Relaxed structures: Im-3m Li(100) on I4/mmm Gd2BiO2(101)

9 cells of Li(100) on 4 of Gd2BiO2(101), with [02-1] along [010]; the film is strained by +3.1% and −2.5% in the plane and −0.4% along its normal. The learned potential PET-MAD placed the film on the substrate, for up to three pairs of terminations. DFT then relaxed up to 6 Å on each side of the interface, with the rest of the substrate held and the rest of the film rigid, and the same atoms of each slab alone.

The interface (Bi16Gd32Li63O32), relaxed in r2SCAN+rVV10:
143
Lattice="7.7642 0 0 -3.8821 14.058 0 0 0 38.4" pbc="T T F"
O -0.004 0.632 6.566
O 3.878 0.632 6.566
O -1.945 7.662 6.566
O 1.937 7.662 6.566
Gd 1.937 1.556 7.015
Gd 5.819 1.556 7.015
Gd -0.004 8.585 7.015
Gd 3.878 8.585 7.015
Gd 1.938 6.052 8.189
Gd 5.82 6.052 8.189
Gd -0.003 13.081 8.189
Gd 3.879 13.081 8.189
O 1.937 0.037 8.463
O 5.819 0.037 8.463
O -0.004 7.066 8.463
O 3.878 7.066 8.463
Bi -0.016 3.372 9.075
Bi 3.867 3.372 9.075
Bi -1.957 10.401 9.075
Bi 1.925 10.401 9.075
O 1.939 6.543 10.303
O 5.821 6.543 10.303
O -0.002 13.572 10.303
O 3.88 13.572 10.303
Gd 1.938 0.564 10.705
Gd 5.82 0.564 10.705
Gd -0.003 7.593 10.705
Gd 3.879 7.593 10.705
Gd 1.941 4.843 11.815
Gd 5.823 4.843 11.815
Gd 0 11.872 11.815
Gd 3.882 11.872 11.815
O 0 5.927 12.127
O 3.882 5.927 12.127
O -1.941 12.956 12.127
O 1.941 12.956 12.127
Bi 0 2.144 13.059
Bi 3.882 2.144 13.059
Bi -1.941 9.173 13.059
Bi 1.941 9.173 13.059
O 1.941 5.391 13.992
O 5.823 5.391 13.992
O 0 12.419 13.992
O 3.882 12.419 13.992
Gd 0 6.474 14.304
Gd 3.882 6.474 14.304
Gd -1.941 13.503 14.304
Gd 1.941 13.503 14.304
Gd 1.939 3.705 15.483
Gd 5.827 3.699 15.481
Gd -0.006 10.736 15.501
Gd 3.876 10.726 15.509
O 3.899 4.782 15.824
O -0.013 4.801 15.853
O -1.951 11.833 15.858
O 1.941 11.832 15.882
Bi 0.128 1.007 16.671
Bi 3.877 0.972 16.816
Bi -1.998 7.995 16.889
Bi 1.992 7.93 17.02
O 1.976 4.255 17.691
O -0.038 11.29 17.745
O 5.797 4.149 17.778
O 3.9 11.248 17.762
Gd -0.013 5.268 18.037
Gd 3.901 5.346 17.95
Gd -1.951 12.377 18.007
Gd 1.936 12.341 18.056
Gd 6.122 2.259 18.907
Gd 2.026 2.57 19.104
Gd 0.002 9.528 19.058
Gd 3.832 9.615 19.206
O 0.085 3.491 19.555
O 1.874 10.615 19.676
O -1.902 10.455 19.912
O 3.572 4.234 20.012
Bi -3.738 13.772 20.473
Bi 3.995 0.365 20.645
Li 2.341 5.48 20.84
Li 4.914 5.365 20.942
Bi -0.374 6.78 20.965
Li 1.827 11.784 21.149
Li -1.598 11.981 21.082
Li -0.132 4.053 21.258
Li 3.964 3.038 21.499
Li -1.915 9.404 21.55
Li 6.414 1.267 22.133
Li 1.037 8.781 22.181
Bi 3.578 7.657 22.258
Li 1.786 1.102 22.469
Li 4.089 12.728 23.207
Li 0.764 13.66 23.319
Li 1.108 6.233 23.404
Li -1.659 7.502 23.49
Li 3.002 9.935 23.644
Li 6.697 3.699 23.809
Li 4.036 5.165 23.765
Li -0.207 11 23.843
Li 4.473 2.277 24.923
Li 1.649 3.67 24.98
Li -0.245 0.956 25.164
Li 3.412 7.438 25.164
Li -2.557 10.284 25.31
Li 0.454 8.668 25.358
Li 2.089 11.948 25.42
Li -1.215 13.455 25.375
Li -1.293 5.704 25.679
Li 5.293 0.138 27.022
Li 2.273 1.7 27.022
Li -0.746 3.262 27.022
Li 3.999 4.824 27.022
Li 0.979 6.386 27.022
Li -2.04 7.948 27.022
Li 2.705 9.51 27.022
Li -0.315 11.072 27.022
Li -3.334 12.634 27.022
Li -0.1 0.92 28.7
Li 4.645 2.482 28.7
Li 1.625 4.044 28.7
Li -1.394 5.606 28.7
Li 3.351 7.168 28.7
Li 0.331 8.73 28.7
Li -2.688 10.292 28.7
Li 2.057 11.854 28.7
Li -0.963 13.416 28.7
Li 5.292 0.143 30.364
Li 2.273 1.705 30.364
Li -0.747 3.267 30.364
Li 3.998 4.829 30.364
Li 0.979 6.391 30.364
Li -2.041 7.953 30.364
Li 2.704 9.515 30.364
Li -0.315 11.077 30.364
Li -3.335 12.639 30.364
Li -0.101 0.924 32.205
Li 4.643 2.486 32.205
Li 1.624 4.048 32.205
Li -1.396 5.61 32.205
Li 3.349 7.172 32.205
Li 0.33 8.734 32.205
Li -2.69 10.296 32.205
Li 2.055 11.858 32.205
Li -0.964 13.42 32.205

The strained slab of Im-3m Li(100) alone (Li63), relaxed in r2SCAN+rVV10:
63
Lattice="7.7642 0 0 -3.8821 14.058 0 0 0 24" pbc="T T F"
Li -0.082 0.921 6.816
Li 4.663 2.483 6.816
Li 1.644 4.045 6.816
Li -1.376 5.607 6.816
Li 3.369 7.169 6.816
Li 0.35 8.731 6.816
Li -2.67 10.293 6.816
Li 2.075 11.855 6.816
Li -0.944 13.417 6.816
Li 5.312 0.14 8.657
Li 2.292 1.702 8.657
Li -0.727 3.264 8.657
Li 4.018 4.826 8.657
Li 0.998 6.388 8.657
Li -2.021 7.95 8.657
Li 2.724 9.512 8.657
Li -0.296 11.074 8.657
Li -3.315 12.636 8.657
Li -0.08 0.918 10.323
Li 4.665 2.48 10.323
Li 1.646 4.042 10.323
Li -1.374 5.604 10.323
Li 3.371 7.166 10.323
Li 0.352 8.728 10.323
Li -2.668 10.29 10.323
Li 2.077 11.852 10.323
Li -0.942 13.414 10.323
Li 5.313 0.136 12.001
Li 2.293 1.698 12.001
Li -0.726 3.26 12.001
Li 4.019 4.822 12.001
Li 0.999 6.383 12.001
Li -2.02 7.946 12.001
Li 2.725 9.508 12.001
Li -0.295 11.069 12.001
Li -3.314 12.632 12.001
Li -0.08 0.917 13.679
Li 4.665 2.479 13.679
Li 1.646 4.041 13.679
Li -1.374 5.603 13.679
Li 3.371 7.165 13.679
Li 0.351 8.727 13.679
Li -2.668 10.289 13.679
Li 2.077 11.851 13.679
Li -0.943 13.413 13.679
Li 5.312 0.14 15.343
Li 2.293 1.702 15.343
Li -0.726 3.264 15.343
Li 4.018 4.826 15.343
Li 0.999 6.388 15.343
Li -2.02 7.95 15.343
Li 2.724 9.512 15.343
Li -0.295 11.074 15.343
Li -3.314 12.636 15.343
Li -0.081 0.921 17.184
Li 4.664 2.483 17.184
Li 1.644 4.045 17.184
Li -1.375 5.607 17.184
Li 3.369 7.169 17.184
Li 0.35 8.731 17.184
Li -2.669 10.293 17.184
Li 2.076 11.855 17.184
Li -0.944 13.417 17.184

The interface (Bi16Gd32Li63O32), relaxed in r2SCAN+rVV10:
143
Lattice="7.7642 0 0 -3.8821 14.058 0 0 0 38.4" pbc="T T F"
O 0 6.394 6.637
O 3.882 6.394 6.637
O -1.941 13.424 6.637
O 1.941 13.424 6.637
Gd 1.943 5.443 6.702
Gd 5.825 5.443 6.702
Gd 0.002 12.472 6.702
Gd 3.884 12.472 6.702
Bi -0.005 2.952 7.987
Bi 3.877 2.952 7.987
Bi -1.946 9.981 7.987
Bi 1.936 9.981 7.987
O 1.94 6.301 8.607
O 5.822 6.301 8.607
O -0.001 13.33 8.607
O 3.881 13.33 8.607
Gd 1.939 0.32 8.761
Gd 5.821 0.32 8.761
Gd -0.002 7.349 8.761
Gd 3.88 7.349 8.761
Gd 1.941 4.796 10.263
Gd 5.823 4.796 10.263
Gd -0.001 11.825 10.263
Gd 3.882 11.825 10.263
O -0.001 5.925 10.471
O 3.881 5.925 10.471
O -1.942 12.954 10.471
O 1.94 12.954 10.471
Bi 0 2.144 11.407
Bi 3.882 2.144 11.407
Bi -1.941 9.173 11.407
Bi 1.941 9.173 11.407
O 1.941 5.391 12.339
O 5.823 5.391 12.339
O 0 12.419 12.339
O 3.882 12.419 12.339
Gd 0 6.474 12.651
Gd 3.882 6.474 12.651
Gd -1.941 13.503 12.651
Gd 1.941 13.503 12.651
Gd 1.941 3.771 13.893
Gd 5.823 3.771 13.893
Gd 0 10.8 13.893
Gd 3.882 10.8 13.893
O 0 4.854 14.205
O 3.882 4.854 14.205
O -1.941 11.883 14.205
O 1.941 11.883 14.205
Bi 0.002 1.144 14.875
Bi 3.882 1.14 14.887
Bi -1.942 8.166 14.912
Bi 1.941 8.178 14.874
O 1.942 4.335 16.075
O 5.83 4.325 16.059
O 0.001 11.341 16.082
O 3.883 11.344 16.07
Gd 3.891 5.452 16.346
Gd -0.003 5.446 16.36
Gd -1.939 12.464 16.36
Gd 1.941 12.462 16.36
Gd 1.942 2.637 17.547
Gd 5.833 2.614 17.52
Gd 3.883 9.646 17.537
Gd 0.003 9.644 17.573
O 3.925 3.713 17.841
O -0.032 3.718 17.875
O -1.956 10.73 17.878
O 1.96 10.741 17.883
Bi 1.935 7 18.805
Bi -3.865 14.029 18.783
Bi -0.02 14.004 18.834
Bi -1.898 6.968 18.88
O 1.966 3.325 19.739
Gd 0.029 4.401 19.929
Gd 3.878 4.461 19.854
O 0.005 10.285 19.881
Gd -1.91 11.426 19.921
Gd 1.917 11.443 19.924
O 3.886 10.285 20.035
O 5.811 3.259 20.056
Li 3.949 8.411 20.331
Li 5.812 1.351 20.358
Li 0.005 8.514 20.524
Li 2.031 1.716 20.588
Li -3.643 13.894 21.642
Li 2.103 6.759 21.691
Li -0.169 13.741 21.706
Li 5.737 3.254 21.973
Li 3.838 10.302 21.96
Li 5.678 6.769 22.304
Li 0.022 10.444 22.827
Li 3.213 3.716 23.22
Li 1.994 13.141 23.304
Li 0.017 2.2 23.407
Li 0.674 5.167 23.495
Li 2.529 8.595 23.639
Li -2.67 12.083 23.576
Li 2.459 0.834 23.728
Li -2.481 9.261 24.602
Li 5.009 1.575 24.689
Li 3.52 6.171 24.716
Li 0.16 7.765 24.718
Li 6.14 4.57 24.759
Li 2.354 10.987 24.933
Li -0.461 12.457 24.997
Li 0.064 0.004 25.206
Li 1.746 3.104 25.42
Li 2.439 0.749 26.682
Li -0.581 2.311 26.682
Li 4.164 3.873 26.682
Li 1.145 5.435 26.682
Li -1.875 6.997 26.682
Li 2.87 8.559 26.682
Li -0.15 10.121 26.682
Li -3.169 11.683 26.682
Li 1.576 13.245 26.682
Li 4.81 1.531 28.359
Li 1.791 3.093 28.359
Li -1.229 4.655 28.359
Li 3.516 6.217 28.359
Li 0.497 7.779 28.359
Li -2.523 9.341 28.359
Li 2.222 10.903 28.359
Li -0.798 12.465 28.359
Li -3.817 14.027 28.359
Li 2.438 0.754 30.024
Li -0.581 2.316 30.024
Li 4.163 3.878 30.024
Li 1.144 5.44 30.024
Li -1.875 7.002 30.024
Li 2.869 8.564 30.024
Li -0.15 10.126 30.024
Li -3.169 11.688 30.024
Li 1.575 13.25 30.024
Li 4.809 1.535 31.865
Li 1.789 3.097 31.865
Li -1.23 4.659 31.865
Li 3.515 6.221 31.865
Li 0.495 7.783 31.865
Li -2.524 9.345 31.865
Li 2.221 10.907 31.865
Li -0.799 12.469 31.865
Li -3.818 14.031 31.865

The interface (Bi16Gd32Li63O32), relaxed in r2SCAN+rVV10:
143
Lattice="7.7642 0 0 -3.8821 14.058 0 0 0 38.4" pbc="T T F"
Bi -0.006 3.99 6.618
Bi 3.876 3.99 6.618
Bi -1.947 11.019 6.618
Bi 1.935 11.019 6.618
O -0.004 0.405 6.761
O 3.878 0.405 6.761
O -1.945 7.434 6.761
O 1.937 7.434 6.761
Gd 1.935 1.353 7.037
Gd 5.817 1.353 7.037
Gd -0.006 8.382 7.037
Gd 3.876 8.382 7.037
Gd 1.937 5.974 8.385
Gd 5.819 5.974 8.385
Gd -0.004 13.003 8.385
Gd 3.878 13.003 8.385
O 1.938 0.004 8.718
O 5.82 0.004 8.718
O -0.003 7.033 8.718
O 3.879 7.033 8.718
Bi 0.004 3.176 9.613
Bi 3.886 3.176 9.613
Bi -1.937 10.205 9.613
Bi 1.945 10.205 9.613
O 1.94 6.472 10.569
O 5.822 6.472 10.569
O -0.001 13.501 10.569
O 3.881 13.501 10.569
Gd 1.938 0.499 10.892
Gd 5.82 0.499 10.892
Gd -0.004 7.528 10.892
Gd 3.879 7.528 10.892
Gd 1.941 4.843 12.09
Gd 5.823 4.843 12.09
Gd 0 11.872 12.09
Gd 3.882 11.872 12.09
O 0 5.927 12.401
O 3.882 5.927 12.401
O -1.941 12.956 12.401
O 1.941 12.956 12.401
Bi 0 2.144 13.334
Bi 3.882 2.144 13.334
Bi -1.941 9.173 13.334
Bi 1.941 9.173 13.334
O 1.941 5.391 14.267
O 5.823 5.391 14.267
O 0 12.419 14.267
O 3.882 12.419 14.267
Gd 0 6.474 14.578
Gd 3.882 6.474 14.578
Gd -1.941 13.503 14.578
Gd 1.941 13.503 14.578
Gd 1.931 3.692 15.736
Gd 5.819 3.689 15.739
Gd 0.015 10.713 15.724
Gd 3.883 10.717 15.743
O -0.007 4.778 16.097
O 3.877 4.766 16.089
O -1.935 11.802 16.1
O 1.951 11.819 16.11
Bi 1.964 7.989 17.192
Bi -0.008 0.912 17.396
Bi -1.967 7.906 17.414
Bi 3.896 0.898 17.477
O 0.017 11.275 17.937
O 1.93 4.285 17.951
O 5.808 4.276 17.954
O 3.898 11.271 17.975
Gd -0.009 5.353 18.226
Gd 3.863 5.365 18.208
Gd -1.921 12.338 18.232
Gd 1.954 12.323 18.259
Gd 0.033 9.591 19.295
Gd 1.93 2.692 19.426
Gd 5.798 2.692 19.43
Gd 3.908 9.634 19.398
O -0.022 3.727 19.866
O 3.868 3.775 19.896
O 1.949 10.627 19.867
O -1.895 10.67 19.855
Li -1.916 7.194 20.764
Li 3.974 0.178 20.999
Li -3.748 13.882 21.136
Li 1.332 6.992 21.445
Li 3.8 4.702 21.466
Li -1.567 11.376 21.472
Li -0.194 4.16 21.598
Li 1.884 10.722 21.665
Li 1.798 1.979 22.676
Li 3.556 7.763 23.047
Li -0.385 8.991 23.077
Li 6.933 1.459 23.299
Li 1.591 12.871 23.322
Li 4.426 2.756 23.359
Li -1.546 6.065 23.36
Li -1.417 13.602 23.418
Li 4.443 10.822 23.542
Li 1.585 4.693 23.652
Li 2.137 9.963 24.877
Li -0.615 11.4 24.933
Li -0.962 3.749 25
Li 3.859 5.319 25.015
Li 0.753 7.041 25.015
Li 4.021 13.288 25.049
Li 5.409 8.452 25.209
Li 4.787 0.687 25.259
Li 1.923 2.188 25.299
Li 7.328 1.436 26.773
Li 4.308 2.998 26.773
Li 1.289 4.56 26.773
Li 6.034 6.122 26.773
Li 3.014 7.684 26.773
Li -0.005 9.246 26.773
Li 4.739 10.808 26.773
Li 1.72 12.37 26.773
Li -1.299 13.932 26.773
Li 4.954 0.656 28.451
Li 1.935 2.218 28.451
Li 6.68 3.78 28.451
Li 3.66 5.342 28.451
Li 0.641 6.904 28.451
Li 5.386 8.466 28.451
Li 2.366 10.028 28.451
Li -0.653 11.59 28.451
Li 4.092 13.152 28.451
Li 7.327 1.441 30.115
Li 4.308 3.003 30.115
Li 1.288 4.565 30.115
Li 6.033 6.127 30.115
Li 3.014 7.689 30.115
Li -0.006 9.251 30.115
Li 4.739 10.813 30.115
Li 1.72 12.375 30.115
Li -1.3 13.937 30.115
Li 4.953 0.66 31.956
Li 1.934 2.222 31.956
Li 6.678 3.784 31.956
Li 3.659 5.346 31.956
Li 0.639 6.908 31.956
Li 5.384 8.47 31.956
Li 2.365 10.032 31.956
Li -0.655 11.594 31.956
Li 4.09 13.156 31.956
